Relaxed point defects in TiSc3C2 (P-4m2)

Each is one defect in a periodic cell, named by the atoms that it adds and removes. Nearby atoms may have rearranged, and its site needn't be the most stable one. Unless it was free, the lattice is the bulk crystal's, which may come from another functional.

O in place of one C atom (C15OSc24Ti8), relaxed in r2SCAN:
48
Lattice="-6.5413 6.5413 0 6.5413 0 9.2323 13.0827 13.0827 18.4645" pbc="T T T"
Sc -1.721 9.812 5.732
C 3.236 1.648 5.755
Sc 1.707 3.271 5.762
C 3.236 4.893 5.755
Sc -1.707 6.544 5.881
Sc 1.694 6.55 5.886
Sc 3.266 5.009 8.081
Sc 3.273 8.069 8.083
C 1.55 6.544 8.16
C 4.992 6.532 8.158
Ti 0.005 8.018 8.226
Ti 0.005 11.606 8.226
C 6.566 1.568 10.334
C 6.566 4.974 10.334
Ti 5.085 6.525 10.259
Ti 1.47 6.55 10.258
Sc 5.019 3.271 10.38
Sc 1.529 9.812 10.353
Sc 6.54 4.844 12.575
Sc 6.535 8.241 12.574
C 4.855 9.812 12.65
O 8.178 3.271 12.668
Sc 3.278 8.246 12.723
Sc 3.278 11.378 12.723
C 9.816 8.169 15.024
Sc 8.257 9.812 14.97
C 9.816 11.455 15.024
Sc 4.834 16.353 14.983
Sc 4.834 13.08 15.113
Sc 8.235 13.074 15.118
Sc 9.814 11.555 17.315
Sc 9.808 14.615 17.313
C 8.092 13.08 17.392
C 11.534 13.093 17.39
Ti 6.542 14.533 17.455
Ti 6.542 18.174 17.455
C 13.079 8.086 19.541
C 13.079 11.538 19.541
Ti 8.011 13.074 19.491
Ti 11.627 13.099 19.492
Sc 11.549 9.812 19.601
Sc 8.07 16.353 19.615
Sc 13.076 11.383 21.806
Sc 13.081 14.78 21.807
C 14.712 9.812 21.898
C 11.506 16.353 21.916
Sc 9.82 14.794 21.963
Sc 9.82 17.912 21.963
